Relaxed crystal structures

CsHgF2 (P4/mmm), relaxed in r2SCAN:
{"group": "P4/mmm", "cell": {"a": 4.584, "c": 10.481}, "sites": [["Hg", "1a", 0, 0, 0], ["Hg", "1b", 0, 0, 0.5], ["Cs", "2h", 0.5, 0.5, 0.2961], ["F", "2e", 0, 0.5, 0.5], ["F", "2g", 0, 0, 0.2858]]}

HgBrF2 (P-3m1), relaxed in r2SCAN:
{"group": "P-3m1", "cell": {"a": 3.816, "c": 12.742}, "sites": [["Hg", "2d", "1/3", "2/3", 0.1319], ["F", "2d", "1/3", "2/3", 0.9342], ["F", "2c", 0, 0, 0.1999], ["Br", "2c", 0, 0, 0.4098]]}

HgBrF2 (P21/c), relaxed in r2SCAN:
{"group": "P2_1/c", "cell": {"a": 10.45, "b": 4.753, "c": 7.494, "beta": 105.93}, "sites": [["Hg", "4e", 0.3812, 0.2505, 1.0534], ["F", "4e", 0.4627, 0.7517, 1.0849], ["F", "4e", 0.2685, 0.2244, 0.7383], ["Br", "4e", 0.0008, 0.1681, 0.8851]]}

CsHgF2 (P4/nmm), relaxed in r2SCAN:
{"group": "P4/nmm", "origin": 2, "cell": {"a": 4.605, "c": 18.38}, "sites": [["Hg", "2c", 0.25, 0.25, 0.0288], ["Hg", "2c", 0.25, 0.25, 0.3016], ["Cs", "2c", 0.25, 0.25, 0.8146], ["Cs", "2c", 0.25, 0.25, 0.5845], ["F", "2c", 0.25, 0.25, 0.1791], ["F", "2c", 0.25, 0.25, 0.4246], ["F", "4f", 0.75, 0.25, 0.3004]]}

Na2Hg2O2(O2) (P-1), relaxed in r2SCAN:
{"group": "P-1", "cell": {"a": 5.962, "b": 3.518, "c": 6.373, "alpha": 79.01, "beta": 114.28, "gamma": 96.47}, "sites": [["Hg", "1c", 0, 0.5, 0], ["Hg", "1d", 0.5, 0, 0], ["Na", "2i", 0.2452, 0.5609, 0.5152], ["O", "2i", 0.3629, 0.5959, 0.1969], ["O", "2i", 0.9455, 0.0274, 0.3672]]}

K2Hg2O2(O2) (Cmmm), relaxed in r2SCAN:
{"group": "Cmmm", "cell": {"a": 6.564, "b": 11.614, "c": 3.75}, "sites": [["K", "4g", 0.2388, 0, 0], ["Hg", "4f", 0.25, 0.25, 0.5], ["O", "4j", 0, 0.1478, 0.5], ["O", "4j", 0, 0.4354, 0.5]]}

YbHgO2 (P2/c), relaxed in HSEsol:
{"group": "P2/c", "cell": {"a": 6.721, "b": 7.023, "c": 5.868, "beta": 106.5}, "sites": [["Yb", "2e", 0, 0.118, 0.25], ["Yb", "2e", 0, 0.6341, 0.25], ["Hg", "2f", 0.5, 0.3794, 0.25], ["Hg", "2f", 0.5, 0.7701, 0.25], ["O", "4g", 0.1527, 0.1226, 0.6349], ["O", "4g", 0.1667, 0.3717, 0.1404]]}

YbHgI2 (P-3m1), relaxed in r2SCAN:
{"group": "P-3m1", "cell": {"a": 4.432, "c": 19.251}, "sites": [["Hg", "2d", "1/3", "2/3", 0.0505], ["I", "2d", "1/3", "2/3", 0.7827], ["Yb", "2c", 0, 0, 0.3104], ["I", "2d", "1/3", "2/3", 0.4035]]}

YbHgCl2 (P-3m1), relaxed in HSEsol:
{"group": "P-3m1", "cell": {"a": 4.063, "c": 9.308}, "sites": [["Yb", "1a", 0, 0, 0], ["Hg", "1b", 0, 0, 0.5], ["Cl", "2d", "1/3", "2/3", 0.1522]]}

AgHgF2 (I4/mmm), relaxed in r2SCAN:
{"group": "I4/mmm", "cell": {"a": 3.592, "c": 20.022}, "sites": [["Hg", "4e", 0, 0, 0.0637], ["F", "4e", 0, 0, 0.1758], ["Ag", "4e", 0, 0, 0.289], ["F", "4e", 0, 0, 0.3984]]}

CsHgF2 (P-4m2), relaxed in HSEsol:
{"group": "P-4m2", "cell": {"a": 4.655, "c": 19.608}, "sites": [["Hg", "1a", 0, 0, 0], ["Hg", "2e", 0, 0, 0.1324], ["Hg", "1c", 0.5, 0.5, 0.5], ["Cs", "2f", 0.5, 0.5, 0.2436], ["Cs", "2e", 0, 0, 0.3956], ["F", "2e", 0, 0, 0.2444], ["F", "2g", 0, 0.5, 0.164], ["F", "2f", 0.5, 0.5, 0.3886], ["F", "2g", 0, 0.5, 0.5004]]}

RbHgF2 (P-1), relaxed in HSEsol:
{"group": "P-1", "cell": {"a": 4.439, "b": 4.531, "c": 17.942, "alpha": 80.07, "beta": 80.75, "gamma": 94.74}, "sites": [["Hg", "1a", 0, 0, 0], ["Hg", "2i", 0.2382, 0.3164, 0.0878], ["Hg", "1h", 0.5, 0.5, 0.5], ["Rb", "2i", 0.794, 0.6771, 0.2237], ["Rb", "2i", 0.1139, 0.0634, 0.383], ["F", "2i", 0.1351, 0.2028, 0.2257], ["F", "2i", 0.4769, 0.7139, 0.1115], ["F", "2i", 0.5554, 0.6168, 0.3713], ["F", "1g", 0, 0.5, 0.5], ["F", "1f", 0.5, 0, 0.5]]}

CsHgF2 (I-4m2), relaxed in r2SCAN:
{"group": "I-4m2", "cell": {"a": 4.653, "c": 59.958}, "sites": [["Hg", "4e", 0, 0, 0.0226], ["Hg", "4e", 0, 0, 0.0666], ["Hg", "4e", 0, 0, 0.3102], ["Cs", "4e", 0, 0, 0.1544], ["Cs", "4e", 0, 0, 0.224], ["Cs", "4e", 0, 0, 0.3956], ["F", "4e", 0, 0, 0.1043], ["F", "4e", 0, 0, 0.2729], ["F", "4e", 0, 0, 0.3475], ["F", "4f", 0, 0.5, 0.077], ["F", "4f", 0, 0.5, 0.1894], ["F", "4f", 0, 0.5, 0.8106]]}

Li2Hg2O2(O2) (P-1), relaxed in r2SCAN:
{"group": "P-1", "cell": {"a": 5.471, "b": 3.425, "c": 5.893, "alpha": 75.2, "beta": 107.86, "gamma": 90.08}, "sites": [["Hg", "1c", 0, 0.5, 0], ["Hg", "1d", 0.5, 0, 0], ["Li", "2i", 0.2432, 0.6218, 0.5084], ["O", "2i", 0.3569, 0.5804, 0.2257], ["O", "2i", 0.9045, -0.0455, 0.3881]]}
